Relaxed structures from a DFT study of an O vacancy near the interface of Si2N2O on Si(001)

They can include metastable forms and reference structures, such as a clean host or a free molecule. Learned potentials proposed many of the starting structures, and made any amorphous part.

A periodic cell (H8N50O24Si161, charge +2), relaxed in r2SCAN:
243
Lattice="11.5491 0 0 0 11.5491 0 -0.0578 0.2343 28.0609" pbc="T T T"
N 11.259 0.057 0.072
O 7.387 7.501 0.113
N 3.474 3.297 0.361
Si 9.488 3.908 0.706
Si 6.518 11.48 0.652
Si 1.312 0.271 0.812
Si 9.669 0.059 0.941
Si 5.066 3.67 0.934
Si 5.919 7.613 0.861
Si 1.385 7.743 0.919
Si 10.496 7.794 1.009
Si 2.052 3.999 1.131
Si 1.885 9.792 2.04
Si 5.789 1.783 2.124
Si 9.62 5.856 2.086
Si 5.948 9.633 2.097
Si 9.525 2.04 2.224
Si 5.591 5.692 2.196
Si 9.735 9.657 2.255
Si 1.625 2.038 2.368
Si 1.924 5.95 2.375
Si 7.644 5.795 3.45
Si 3.886 9.751 3.37
Si 3.766 1.88 3.465
Si 7.623 1.963 3.574
Si 11.47 5.767 3.6
Si 7.767 9.605 3.569
Si 0.079 9.746 3.61
Si 11.343 2.021 3.733
Si 3.83 5.912 3.691
Si 3.817 3.855 4.863
Si 7.668 3.914 4.896
Si 7.673 7.687 4.915
Si 11.524 7.758 4.918
Si 3.854 7.885 4.915
Si 3.82 11.578 4.893
Si 7.692 11.565 4.916
Si 11.504 0.065 5.021
Si 11.472 3.933 5.048
Si 5.735 3.911 6.24
Si 1.919 0.061 6.301
Si 5.75 0.054 6.256
Si 1.921 3.879 6.273
Si 9.537 3.916 6.335
Si 9.595 7.743 6.294
Si 1.915 7.779 6.27
Si 5.759 7.792 6.294
Si 9.57 11.586 6.338
Si 5.755 1.996 7.617
Si 1.93 5.821 7.612
Si 5.727 5.826 7.627
Si 1.918 1.984 7.66
Si 9.578 1.983 7.674
Si 9.582 5.832 7.684
Si 1.895 9.688 7.66
Si 5.758 9.713 7.662
Si 9.573 9.666 7.687
Si 3.846 2.015 9
Si 7.653 2 9.019
Si 11.526 1.994 9
Si 0.002 5.791 8.978
Si 3.82 5.807 9.009
Si 7.643 5.82 9.019
Si 3.829 9.71 9.018
Si 11.524 9.686 9.02
Si 7.654 9.715 9.052
Si 0.001 7.718 10.315
Si 3.826 7.749 10.327
Si -0.019 0.087 10.364
Si 3.836 0.114 10.368
Si 7.659 0.108 10.408
Si -0.009 3.895 10.395
Si 3.814 3.898 10.416
Si 7.658 3.899 10.413
Si 7.644 7.757 10.35
Si 9.612 7.721 11.633
Si 9.614 0.103 11.73
Si 1.913 0.164 11.722
Si 5.724 7.716 11.707
Si 1.914 7.756 11.685
Si 5.729 0.124 11.777
Si 1.891 3.899 11.811
Si 5.733 3.879 11.794
Si 9.611 3.891 11.761
Si 1.905 9.738 12.942
Si 9.625 9.65 12.942
Si 5.701 9.67 12.986
Si 5.752 5.813 13.117
Si 1.921 5.872 13.107
Si 9.573 5.857 13.056
Si 9.653 1.984 13.175
Si 1.889 2 13.255
Si 5.72 2.006 13.254
Si 7.678 9.532 14.217
Si 3.768 9.697 14.337
Si 0.005 9.829 14.28
Si 11.496 5.995 14.389
Si 7.735 1.942 14.535
Si 3.848 5.808 14.507
Si 7.683 5.774 14.477
Si -0.031 2.049 14.692
Si 3.786 1.995 14.709
Si 7.656 11.369 15.588
Si 7.601 7.743 15.749
Si 3.78 7.806 15.718
Si -0.031 8 15.664
Si -0.004 4.197 15.848
Si 7.825 3.892 15.912
Si 3.799 11.447 15.898
Si 11.435 11.505 15.929
Si 3.806 4.013 16.08
Si 9.562 8.226 16.928
Si 5.844 10.699 16.898
Si 1.853 7.873 17.088
Si 5.648 8.181 17.076
Si 5.893 3.686 17.234
Si 9.368 11.122 17.181
Si 9.744 4.428 17.338
Si 1.798 4.658 17.335
Si 1.821 11.112 17.265
O 9.282 1.02 17.987
N 1.687 6.317 18.029
N 1.899 9.452 17.974
N 9.108 9.597 18.061
N 6.085 2.21 18.254
H 10.109 3.352 18.283
O 5.323 7.282 18.445
O 1.498 3.513 18.484
Si 9.78 6.591 18.496
N 1.932 0.668 18.598
N 6.31 4.711 18.623
Si 6.159 0.514 18.724
N 8.273 7.168 19.117
Si 1.73 2.215 19.421
Si 5.51 5.991 19.442
Si 8.854 1.478 19.477
Si 6.647 3.278 19.502
Si 8.315 8.861 19.515
N 4.863 11.219 19.59
Si 3.322 0.351 19.709
Si 1.126 6.569 19.698
N 11.031 7.059 19.664
Si 1.663 9.461 19.691
N 7.502 0.499 19.864
N 8.251 3.04 19.949
H 7.924 6.686 19.942
O 6.829 9.405 19.932
N 3.378 2.059 19.953
N 4.116 5.143 20.003
O 0.085 9.662 20.027
N 2.123 7.919 20.341
O 10.131 1.183 20.426
N 2.53 10.635 20.601
Si 4.123 3.415 20.664
Si 10.86 8.419 20.749
Si 5.52 10.024 20.747
O 5.717 3.123 20.84
N 1.349 5.319 20.783
O 6.281 6.488 20.848
N 0.812 2.496 20.931
N 9.242 8.808 20.98
Si 3.008 5.473 21.252
N 4.747 8.602 21.433
Si 7.49 0.362 21.584
Si 10.846 2.082 21.579
Si 8.439 3.299 21.668
O 10.053 3.515 21.767
Si 1.341 3.908 21.785
Si 3.099 8.133 21.812
N 3.059 3.874 21.877
N 6.024 11.158 21.978
H 7.704 4.479 22.102
Si 5.93 7.478 22.125
O 0.005 8.223 22.207
Si 2.422 10.781 22.278
N 8.713 11.014 22.335
N 8.029 1.807 22.471
N 3.07 6.584 22.521
Si 8.708 9.339 22.529
O 3.604 0.2 22.712
N 7.188 8.514 22.774
O 1.059 11.411 22.819
N 2.62 9.264 22.99
Si 5.127 0.338 23.211
N 10.743 1.441 23.201
Si 9.121 0.757 23.398
N 5.155 2.049 23.381
H 6.025 2.564 23.393
N 0.799 4.281 23.428
N 5.391 6.431 23.492
H 6.775 8.882 23.633
Si 11.128 8.129 23.774
Si 0.788 1.064 23.875
O 7.964 6.091 23.874
N 2.166 2.117 23.964
Si 3.786 5.976 23.998
N 10.548 6.551 23.959
N 9.799 9.222 23.962
Si 3.849 2.608 24.289
N 3.478 4.315 24.439
Si 11.322 5.136 24.416
Si 6.551 6.071 24.641
Si 1.869 3.679 24.66
Si 2.253 9.388 24.652
Si 9.224 5.978 24.836
N 5.401 11.368 24.808
N 0.906 8.277 24.883
H 1.916 10.754 24.925
N 8.486 11.606 24.892
N 9.88 4.383 25.015
H 5.228 10.42 25.115
O 6.532 4.586 25.294
O 0.499 0.604 25.412
N 3.218 6.787 25.417
Si 9.365 10.179 25.369
O 6.515 7.293 25.736
O 3.499 9.296 25.761
N 0.675 5.558 25.875
Si 1.524 7.006 25.882
N 4.092 2.072 25.958
Si 5.392 0.99 26.057
N 6.825 1.997 26.137
Si 8.221 1.03 26.345
N 9.772 1.753 26.323
N 1.598 3.237 26.326
O 8.942 6.707 26.263
O 8.291 9.282 26.252
Si 10.837 0.343 26.429
Si 9.76 3.446 26.433
Si 6.859 3.663 26.608
Si 7.786 7.796 26.623
Si 3.574 7.935 26.659
Si 2.901 2.415 27.123
Si 0.785 4.434 27.244
N 8.364 3.896 27.363
N 2.009 7.673 27.408
O 5.418 11.673 27.452
O 5.769 4.229 27.619
H 10.08 8.195 27.647
N 10.781 3.993 27.695
O 4.735 7.979 27.744
O 2.356 0.988 27.752
N 8.108 0.298 27.986

A periodic cell (H8N50O24Si161, charge +1, net moment 1 μB), relaxed in r2SCAN:
243
Lattice="11.5491 0 0 0 11.5491 0 -0.0578 0.2343 28.0609" pbc="T T T"
N 11.439 0.179 0.14
O 7.314 7.539 0.058
N 3.48 3.187 0.385
Si 6.654 11.475 0.684
Si 9.472 4.057 0.787
Si 5.09 3.644 0.893
Si 1.323 7.616 0.876
Si 5.861 7.633 0.856
Si 1.465 0.118 0.999
Si 9.829 0.095 0.966
Si 10.456 7.816 0.994
Si 2.084 3.918 1.186
Si 5.885 1.8 2.097
Si 1.911 9.623 2.09
Si 5.998 9.637 2.096
Si 9.61 2.087 2.205
Si 5.581 5.687 2.154
Si 9.589 5.943 2.165
Si 9.811 9.689 2.272
Si 1.709 1.971 2.446
Si 1.913 5.897 2.377
Si 3.934 9.727 3.386
Si 3.865 1.901 3.489
Si 7.608 5.831 3.479
Si 7.701 2.005 3.564
Si 11.473 5.759 3.629
Si 7.819 9.619 3.569
Si 3.837 5.91 3.678
Si 0.116 9.682 3.664
Si 11.39 2.016 3.758
Si 7.73 0.043 4.894
Si 3.861 3.869 4.867
Si 7.696 3.936 4.897
Si 7.689 7.718 4.933
Si 3.892 7.873 4.919
Si 3.851 11.577 4.883
Si 11.534 0.047 5.021
Si -0.003 7.728 4.967
Si 11.497 3.923 5.061
Si 5.785 0.06 6.245
Si 5.767 3.932 6.248
Si 1.95 0.07 6.297
Si 1.955 3.892 6.271
Si 9.56 3.928 6.343
Si 9.609 7.731 6.321
Si 1.953 7.777 6.287
Si 5.782 7.804 6.316
Si 9.597 11.581 6.335
Si 5.777 2.006 7.605
Si 1.966 5.82 7.619
Si 5.759 5.836 7.64
Si 1.941 1.997 7.651
Si 9.597 1.986 7.663
Si 9.603 5.826 7.704
Si 1.921 9.699 7.659
Si 5.778 9.732 7.665
Si 9.589 9.669 7.691
Si -0.003 2.005 8.991
Si 3.864 2.029 8.991
Si 7.672 2.008 9.008
Si 0.033 5.802 8.984
Si 3.847 5.82 9.018
Si 7.666 5.829 9.035
Si -0.002 9.695 9.019
Si 3.848 9.726 9.023
Si 7.672 9.724 9.056
Si 0.021 7.727 10.32
Si 3.843 7.762 10.329
Si -0.003 0.101 10.358
Si 3.85 0.138 10.366
Si 7.674 0.126 10.402
Si 0.012 3.902 10.397
Si 3.835 3.909 10.418
Si 7.677 3.901 10.414
Si 7.66 7.768 10.355
Si 9.627 7.739 11.631
Si 9.627 0.121 11.719
Si 1.925 0.18 11.718
Si 5.739 7.736 11.703
Si 1.933 7.773 11.691
Si 5.744 0.146 11.765
Si 1.909 3.91 11.813
Si 5.75 3.89 11.79
Si 9.629 3.903 11.761
Si 9.633 9.671 12.934
Si 1.915 9.76 12.947
Si 5.711 9.694 12.969
Si 5.765 5.828 13.107
Si 1.933 5.886 13.111
Si 9.586 5.873 13.053
Si 9.671 1.994 13.174
Si 1.902 2.011 13.259
Si 5.737 2.024 13.252
Si 7.677 9.563 14.193
Si 3.792 9.726 14.316
Si 0.003 9.857 14.266
Si 11.501 6.02 14.384
Si 7.749 1.957 14.524
Si 3.869 5.824 14.494
Si 7.69 5.787 14.468
Si 3.804 2.005 14.699
Si -0.021 2.063 14.687
Si 7.671 11.387 15.584
Si 3.794 7.836 15.692
Si 7.598 7.768 15.715
Si -0.021 8.036 15.656
Si 0.004 4.217 15.841
Si 7.835 3.901 15.909
Si 3.818 11.461 15.895
Si 11.442 11.52 15.937
Si 3.832 4.028 16.066
Si 9.547 8.26 16.888
Si 5.862 10.704 16.888
Si 1.873 7.918 17.043
Si 5.656 8.193 17.047
Si 5.909 3.674 17.227
Si 1.844 11.115 17.226
Si 9.366 11.149 17.166
Si 9.747 4.443 17.328
Si 1.823 4.68 17.279
O 9.259 1.026 18.024
N 1.714 6.354 17.971
N 1.923 9.479 17.985
N 9.094 9.621 18.05
N 6.072 2.197 18.277
H 10.072 3.39 18.317
O 1.534 3.519 18.432
Si 9.761 6.625 18.436
O 5.317 7.273 18.412
N 1.939 0.647 18.589
N 6.309 4.694 18.634
Si 6.152 0.497 18.728
N 8.264 7.192 19.1
Si 1.725 2.203 19.34
Si 5.506 5.991 19.406
Si 8.812 1.451 19.509
Si 6.613 3.265 19.524
Si 8.288 8.889 19.474
Si 1.125 6.648 19.591
N 11.032 7.138 19.581
N 4.844 11.216 19.588
Si 3.315 0.362 19.71
Si 1.678 9.519 19.694
N 7.471 0.472 19.917
H 7.923 6.702 19.921
N 3.352 2.065 19.954
N 8.206 3.008 20
N 4.116 5.15 20.002
O 6.796 9.397 19.957
O 0.105 9.734 20.058
N 2.117 7.961 20.321
O 10.062 1.132 20.491
N 1.338 5.375 20.643
Si 4.085 3.428 20.654
Si 10.851 8.462 20.689
N 2.54 10.682 20.668
N 0.733 2.507 20.8
O 6.27 6.504 20.808
Si 5.486 10.039 20.753
O 5.673 3.122 20.869
N 9.238 8.871 20.931
Si 2.968 5.5 21.198
Si 1.254 3.949 21.549
N 4.706 8.617 21.456
Si 7.451 0.361 21.643
Si 10.816 2.087 21.559
Si 8.391 3.269 21.709
O 10.006 3.512 21.77
N 2.956 3.889 21.821
Si 3.051 8.153 21.808
N 5.952 11.189 21.998
Si 5.913 7.483 22.075
O -0.027 8.164 22.148
H 7.66 4.45 22.15
Si 2.403 10.802 22.348
N 3.028 6.584 22.499
Si 8.685 9.309 22.488
N 8.635 10.994 22.451
N 8.006 1.787 22.55
N 7.163 8.503 22.726
O 1.073 11.513 22.875
N 2.509 9.248 23.006
O 3.556 11.696 22.983
N 0.68 4.304 23.149
N 10.724 1.489 23.2
Si 5.122 0.354 23.286
H 5.86 2.653 23.414
N 5.396 6.394 23.417
Si 9.15 0.743 23.455
N 5.041 2.064 23.482
H 6.793 8.813 23.625
Si 11.108 8.032 23.705
O 7.925 6.142 23.837
Si 0.701 1.109 23.95
Si 3.817 5.998 23.934
N 10.527 6.471 23.916
N 9.759 9.098 23.899
N 2.023 2.258 24.185
Si 11.186 4.984 24.243
Si 1.846 3.946 24.333
N 3.491 4.332 24.399
Si 3.765 2.589 24.468
Si 6.515 5.973 24.587
Si 2.1 9.27 24.67
Si 9.178 6.037 24.799
N 0.881 8.007 24.822
N 5.591 11.406 24.837
N 9.751 4.403 24.972
H 1.484 10.524 24.984
H 5.667 10.443 25.127
N 8.836 11.631 25.063
O 6.566 4.473 25.197
Si 9.27 9.961 25.341
O 0.322 0.55 25.429
N 3.265 6.737 25.381
N 0.945 5.055 25.585
Si 1.569 6.746 25.788
O 6.374 7.081 25.776
O 3.322 9.264 25.795
O 7.901 9.241 25.963
Si 5.525 0.999 26.108
N 4.081 1.98 26.068
N 6.982 1.994 26.204
O 8.902 6.804 26.197
Si 8.46 1.071 26.455
N 9.915 2.034 26.532
Si 9.676 3.707 26.505
Si 6.87 3.672 26.61
Si 7.624 7.761 26.557
Si 3.49 7.89 26.66
Si -0.048 1.377 26.776
N 1.224 2.59 26.912
Si 2.905 2.153 27.336
Si 0.79 4.214 27.327
N 8.297 4.094 27.434
N 1.93 7.426 27.352
O 5.659 4.199 27.497
O 5.573 11.647 27.466
H 9.987 8.242 27.644
N 10.717 4.412 27.662
O 4.637 8.014 27.755
N 8.273 0.281 28.016
O 2.625 0.659 27.961

A periodic cell (H8N50O24Si161), relaxed in r2SCAN:
243
Lattice="11.5491 0 0 0 11.5491 0 -0.0578 0.2343 28.0609" pbc="T T T"
O 7.3 7.61 0.019
N 11.452 0.194 0.153
N 3.483 3.189 0.38
Si 6.66 11.484 0.675
Si 9.467 4.047 0.788
Si 5.863 7.662 0.83
Si 9.83 0.073 0.944
Si 5.09 3.652 0.888
Si 1.308 7.613 0.866
Si 1.47 0.124 1
Si 10.44 7.795 0.973
Si 2.085 3.919 1.178
Si 5.883 1.805 2.092
Si 5.588 5.705 2.133
Si 1.908 9.62 2.083
Si 5.996 9.65 2.094
Si 9.611 2.068 2.195
Si 9.591 5.933 2.167
Si 9.812 9.671 2.254
Si 1.716 1.976 2.447
Si 1.913 5.899 2.369
Si 3.932 9.73 3.38
Si 3.869 1.907 3.488
Si 7.608 5.83 3.473
Si 7.702 2.003 3.556
Si 11.475 5.753 3.625
Si 7.823 9.619 3.559
Si 3.843 5.915 3.663
Si 0.111 9.679 3.654
Si 11.39 2.014 3.75
Si 7.731 0.041 4.887
Si 3.865 3.876 4.862
Si 7.696 3.934 4.89
Si 7.69 7.719 4.925
Si 3.892 7.874 4.912
Si 3.851 11.579 4.878
Si 11.535 0.044 5.013
Si -0.002 7.725 4.96
Si 11.5 3.92 5.057
Si 5.786 0.059 6.239
Si 5.769 3.932 6.246
Si 1.949 0.069 6.292
Si 1.958 3.892 6.266
Si 9.561 3.928 6.336
Si 9.61 7.731 6.315
Si 1.953 7.776 6.281
Si 5.783 7.803 6.31
Si 9.598 11.581 6.329
Si 1.943 1.997 7.646
Si 5.777 2.005 7.601
Si 1.966 5.82 7.615
Si 5.76 5.837 7.636
Si 9.597 1.986 7.658
Si 9.603 5.825 7.699
Si 1.921 9.698 7.654
Si 5.778 9.731 7.661
Si 9.589 9.669 7.685
Si -0.003 2.006 8.987
Si 3.865 2.027 8.989
Si 7.673 2.007 9.005
Si 0.032 5.802 8.981
Si 3.847 5.819 9.014
Si 7.667 5.83 9.032
Si -0.002 9.695 9.014
Si 3.848 9.726 9.02
Si 7.672 9.724 9.052
Si 0.021 7.728 10.317
Si 3.843 7.762 10.327
Si -0.004 0.102 10.355
Si 3.85 0.138 10.364
Si 7.673 0.126 10.399
Si 0.011 3.903 10.394
Si 3.835 3.909 10.415
Si 7.676 3.901 10.412
Si 7.66 7.768 10.353
Si 9.627 7.74 11.63
Si 9.626 0.121 11.717
Si 1.924 0.18 11.716
Si 5.738 7.736 11.701
Si 1.932 7.773 11.689
Si 5.743 0.145 11.763
Si 1.909 3.911 11.811
Si 5.75 3.89 11.789
Si 9.628 3.904 11.759
Si 9.632 9.672 12.935
Si 1.913 9.76 12.946
Si 5.709 9.694 12.968
Si 5.764 5.829 13.107
Si 1.931 5.888 13.11
Si 9.585 5.873 13.054
Si 9.669 1.995 13.174
Si 1.9 2.012 13.258
Si 5.735 2.024 13.252
Si 7.674 9.563 14.192
Si 3.79 9.726 14.317
Si 0.002 9.858 14.268
Si 11.499 6.022 14.385
Si 7.746 1.958 14.524
Si 3.866 5.826 14.495
Si 7.688 5.789 14.469
Si 3.802 2.005 14.7
Si -0.023 2.064 14.688
Si 7.667 11.387 15.584
Si 3.79 7.838 15.694
Si 7.595 7.771 15.716
Si -0.025 8.037 15.659
Si 0.001 4.219 15.842
Si 7.83 3.902 15.91
Si 3.814 11.46 15.897
Si 11.439 11.521 15.939
Si 3.828 4.03 16.066
Si 9.541 8.265 16.891
Si 5.858 10.707 16.891
Si 1.869 7.919 17.048
Si 5.653 8.194 17.051
Si 5.902 3.678 17.23
Si 1.839 11.116 17.233
Si 9.36 11.151 17.168
Si 9.742 4.448 17.328
Si 1.819 4.681 17.285
O 9.252 1.031 18.015
N 1.711 6.354 17.97
N 1.918 9.479 17.986
N 9.089 9.625 18.048
N 6.064 2.201 18.272
H 10.07 3.389 18.308
O 1.533 3.516 18.429
Si 9.757 6.631 18.44
O 5.311 7.272 18.409
N 1.935 0.651 18.59
N 6.302 4.699 18.631
Si 6.147 0.499 18.732
N 8.26 7.198 19.097
Si 1.718 2.204 19.351
Si 5.5 5.993 19.414
Si 8.808 1.454 19.507
Si 6.61 3.268 19.522
Si 8.29 8.895 19.49
Si 1.121 6.65 19.596
N 11.03 7.14 19.573
N 4.84 11.214 19.584
Si 3.313 0.362 19.714
Si 1.677 9.516 19.701
N 7.467 0.474 19.907
H 7.913 6.708 19.916
N 3.348 2.064 19.957
N 8.204 3.013 19.988
N 4.11 5.149 20.002
O 6.792 9.397 19.955
O 0.105 9.726 20.062
N 2.123 7.957 20.315
O 10.066 1.137 20.474
N 1.333 5.373 20.64
Si 4.081 3.427 20.663
Si 10.844 8.458 20.7
N 2.539 10.681 20.667
N 0.725 2.508 20.802
O 6.266 6.509 20.807
Si 5.485 10.037 20.762
O 5.67 3.125 20.863
N 9.236 8.877 20.935
Si 2.963 5.501 21.201
N 4.705 8.614 21.457
Si 7.454 0.36 21.641
Si 10.805 2.079 21.565
Si 1.243 3.95 21.556
Si 8.384 3.266 21.707
O 10.001 3.511 21.761
N 2.947 3.891 21.821
Si 3.051 8.153 21.812
N 5.949 11.194 21.99
H 7.66 4.456 22.135
Si 5.921 7.485 22.089
O -0.021 8.121 22.137
Si 2.403 10.803 22.351
N 8.638 10.997 22.432
N 7.998 1.789 22.537
N 3.024 6.584 22.499
Si 8.702 9.312 22.521
N 7.173 8.49 22.736
O 1.075 11.526 22.86
N 2.5 9.249 23.001
O 3.558 11.694 22.983
N 10.711 1.484 23.198
N 0.67 4.309 23.152
Si 5.126 0.358 23.283
N 5.018 2.074 23.449
N 5.393 6.381 23.416
Si 9.127 0.722 23.481
H 5.859 2.638 23.461
Si 11.085 8.037 23.701
H 6.889 8.695 23.696
Si 0.688 1.111 23.943
Si 3.813 5.999 23.938
O 7.909 6.126 23.854
N 10.512 6.469 23.921
N 9.773 9.107 23.89
N 2.014 2.262 24.177
Si 11.17 4.985 24.247
Si 1.835 3.947 24.338
N 3.48 4.333 24.4
Si 3.754 2.587 24.457
Si 6.499 5.938 24.597
Si 2.071 9.263 24.664
Si 9.166 6.05 24.817
N 0.883 7.981 24.798
N 5.606 11.417 24.826
N 9.741 4.407 24.986
H 1.432 10.508 24.964
H 6.017 10.519 25.048
N 8.81 11.632 25.054
O 6.554 4.428 25.182
O 0.334 0.561 25.427
N 3.262 6.734 25.387
Si 9.396 9.917 25.511
N 0.938 5.05 25.59
Si 1.561 6.743 25.781
O 6.329 7.004 25.813
O 7.786 9.219 25.79
O 3.284 9.269 25.796
Si 5.529 0.991 26.108
N 4.08 1.97 26.055
N 6.979 1.986 26.226
O 8.866 6.814 26.205
Si 8.466 1.05 26.429
Si 9.673 3.7 26.512
Si 7.578 7.797 26.5
N 9.917 2.031 26.55
Si 6.869 3.66 26.611
Si 3.474 7.898 26.655
Si -0.05 1.371 26.775
N 1.228 2.588 26.915
Si 2.908 2.152 27.328
Si 0.787 4.211 27.323
N 1.918 7.419 27.35
N 8.294 4.09 27.441
O 5.66 4.204 27.494
O 5.566 11.644 27.471
H 9.986 8.265 27.623
N 10.716 4.408 27.67
O 4.609 8.034 27.764
N 8.265 0.288 28.019
O 2.636 0.664 27.97

A periodic cell (H8N50O24Si161, charge +1, net moment 1 μB), relaxed in r2SCAN:
243
Lattice="11.5491 0 0 0 11.5491 0 -0.0578 0.2343 28.0609" pbc="T T T"
N 11.432 0.188 0.136
O 7.325 7.574 0.071
N 3.479 3.187 0.383
Si 6.651 11.478 0.678
Si 9.467 4.052 0.795
Si 5.088 3.644 0.889
Si 1.305 7.611 0.858
Si 5.864 7.641 0.86
Si 1.458 0.12 0.992
Si 9.822 0.095 0.96
Si 10.438 7.77 1.008
Si 2.083 3.916 1.186
Si 5.882 1.8 2.094
Si 5.58 5.687 2.149
Si 1.892 9.617 2.074
Si 5.983 9.644 2.095
Si 9.604 2.08 2.206
Si 9.58 5.925 2.189
Si 9.783 9.667 2.234
Si 1.705 1.968 2.444
Si 1.904 5.897 2.368
Si 3.917 9.722 3.377
Si 3.86 1.897 3.485
Si 7.597 5.822 3.488
Si 7.695 2 3.564
Si 11.473 5.748 3.632
Si 7.808 9.613 3.56
Si 0.092 9.659 3.637
Si 3.831 5.909 3.67
Si 11.386 2.007 3.755
Si 3.856 3.867 4.862
Si 7.69 3.927 4.902
Si 7.682 7.715 4.931
Si 3.884 7.87 4.913
Si 3.841 11.571 4.877
Si 7.724 11.585 4.889
Si 11.537 7.718 4.961
Si 11.521 11.579 5.004
Si 11.496 3.91 5.063
Si 5.777 0.053 6.238
Si 5.759 3.927 6.248
Si 1.937 0.06 6.287
Si 1.953 3.885 6.271
Si 9.558 3.923 6.342
Si 9.603 7.727 6.318
Si 1.944 7.773 6.282
Si 5.774 7.801 6.312
Si 9.591 11.575 6.33
Si 1.935 1.987 7.645
Si 5.77 1.999 7.601
Si 1.96 5.816 7.615
Si 5.753 5.834 7.637
Si 9.593 1.98 7.66
Si 9.598 5.822 7.701
Si 1.915 9.694 7.655
Si 5.772 9.728 7.663
Si 9.584 9.665 7.688
Si -0.008 2.001 8.989
Si 3.858 2.021 8.988
Si 7.667 2.003 9.004
Si 0.028 5.799 8.982
Si 3.841 5.817 9.015
Si 7.661 5.826 9.032
Si -0.007 9.691 9.016
Si 3.842 9.723 9.021
Si 7.667 9.721 9.053
Si 0.018 7.725 10.318
Si 3.839 7.759 10.327
Si -0.007 0.098 10.357
Si 3.847 0.134 10.366
Si 7.67 0.123 10.4
Si 0.008 3.899 10.393
Si 3.83 3.905 10.413
Si 7.673 3.897 10.41
Si 7.656 7.765 10.352
Si 9.624 7.737 11.629
Si 9.623 0.119 11.717
Si 1.921 0.178 11.717
Si 5.736 7.734 11.701
Si 1.929 7.771 11.689
Si 5.741 0.143 11.764
Si 1.906 3.908 11.811
Si 5.746 3.887 11.786
Si 9.625 3.901 11.758
Si 9.631 9.669 12.933
Si 1.913 9.758 12.947
Si 5.71 9.692 12.968
Si 5.763 5.826 13.104
Si 1.931 5.885 13.109
Si 9.584 5.871 13.051
Si 9.669 1.993 13.172
Si 1.9 2.01 13.257
Si 5.734 2.023 13.25
Si 7.676 9.562 14.192
Si 3.791 9.725 14.316
Si 0.001 9.857 14.265
Si 11.499 6.019 14.383
Si 7.747 1.957 14.523
Si 3.868 5.824 14.493
Si 7.688 5.787 14.466
Si 3.803 2.005 14.698
Si -0.022 2.063 14.686
Si 7.671 11.387 15.583
Si 3.795 7.835 15.691
Si 7.598 7.768 15.715
Si -0.02 8.035 15.655
Si 0.005 4.217 15.841
Si 7.835 3.902 15.908
Si 3.818 11.462 15.894
Si 11.443 11.52 15.936
Si 3.833 4.029 16.066
Si 9.548 8.26 16.888
Si 5.863 10.706 16.888
Si 1.875 7.919 17.042
Si 5.657 8.194 17.048
Si 5.91 3.677 17.228
Si 1.845 11.117 17.225
Si 9.366 11.152 17.166
Si 9.748 4.445 17.328
Si 1.825 4.682 17.279
O 9.26 1.028 18.024
N 1.717 6.356 17.971
N 1.927 9.48 17.983
N 9.095 9.622 18.049
N 6.075 2.201 18.278
H 10.071 3.391 18.316
O 1.536 3.523 18.433
Si 9.764 6.627 18.438
O 5.32 7.277 18.415
N 1.942 0.651 18.587
N 6.311 4.698 18.634
Si 6.154 0.5 18.728
N 8.268 7.194 19.103
Si 1.727 2.206 19.34
Si 5.508 5.993 19.408
Si 8.814 1.457 19.509
Si 6.615 3.269 19.526
Si 8.292 8.892 19.475
Si 1.13 6.651 19.592
N 11.037 7.141 19.581
N 4.847 11.22 19.588
Si 3.318 0.365 19.709
Si 1.683 9.521 19.692
N 7.474 0.477 19.917
H 7.927 6.704 19.924
N 3.354 2.067 19.954
N 8.207 3.013 20.003
N 4.118 5.152 20.001
O 6.802 9.401 19.957
O 0.11 9.737 20.052
N 2.123 7.964 20.322
O 10.065 1.138 20.49
N 1.342 5.38 20.646
Si 4.088 3.43 20.655
Si 10.857 8.467 20.687
N 2.542 10.685 20.666
N 0.735 2.511 20.801
O 6.271 6.504 20.813
Si 5.491 10.043 20.753
O 5.675 3.125 20.871
N 9.244 8.875 20.93
Si 2.973 5.503 21.2
N 4.714 8.621 21.456
Si 7.455 0.366 21.644
Si 10.818 2.091 21.559
Si 1.256 3.953 21.551
Si 8.393 3.273 21.714
O 10.008 3.517 21.771
N 2.959 3.892 21.822
Si 3.06 8.158 21.807
N 5.956 11.193 21.998
Si 5.92 7.487 22.078
O -0.02 8.176 22.147
H 7.665 4.455 22.16
Si 2.407 10.807 22.346
N 8.64 10.998 22.448
N 3.043 6.588 22.498
Si 8.693 9.314 22.485
N 8.01 1.791 22.554
N 7.172 8.506 22.724
O 1.075 11.513 22.876
N 2.522 9.255 23.006
O 3.558 11.709 22.972
N 10.727 1.493 23.199
N 0.68 4.31 23.15
Si 5.124 0.36 23.282
H 5.866 2.657 23.424
N 5.411 6.406 23.431
Si 9.154 0.744 23.457
N 5.045 2.07 23.481
H 6.813 8.803 23.632
Si 11.118 8.047 23.704
Si 0.703 1.113 23.949
Si 3.828 6.002 23.936
O 7.944 6.175 23.879
N 10.54 6.487 23.923
N 9.763 9.108 23.897
N 2.024 2.263 24.183
Si 11.188 4.995 24.244
Si 1.847 3.951 24.335
N 3.493 4.337 24.398
Si 3.766 2.594 24.465
Si 6.527 5.98 24.604
Si 2.114 9.279 24.671
Si 9.203 6.075 24.836
N 0.892 8.02 24.821
N 5.589 11.41 24.833
N 9.755 4.431 24.989
H 1.506 10.537 24.985
H 5.667 10.446 25.122
N 8.849 11.632 25.062
O 6.569 4.472 25.191
Si 9.261 9.963 25.328
O 0.32 0.553 25.428
N 3.271 6.741 25.381
N 0.948 5.062 25.586
Si 1.574 6.752 25.783
O 6.398 7.068 25.811
O 3.334 9.268 25.798
O 7.896 9.255 25.953
Si 5.523 1.003 26.105
N 4.079 1.983 26.065
N 6.981 1.996 26.198
O 8.958 6.869 26.231
H 10.326 9.819 26.336
Si 8.46 1.076 26.446
N 9.912 2.043 26.524
Si 9.677 3.717 26.511
Si 6.87 3.674 26.606
Si 7.64 7.784 26.572
Si 3.495 7.891 26.662
Si -0.052 1.385 26.772
N 1.223 2.596 26.907
Si 2.902 2.155 27.332
Si 0.789 4.218 27.33
N 1.933 7.427 27.347
N 8.294 4.103 27.435
O 5.656 4.196 27.49
O 5.569 11.651 27.462
N 10.717 4.41 27.674
O 4.643 8.011 27.756
N 8.27 0.285 28.006
O 2.618 0.661 27.955
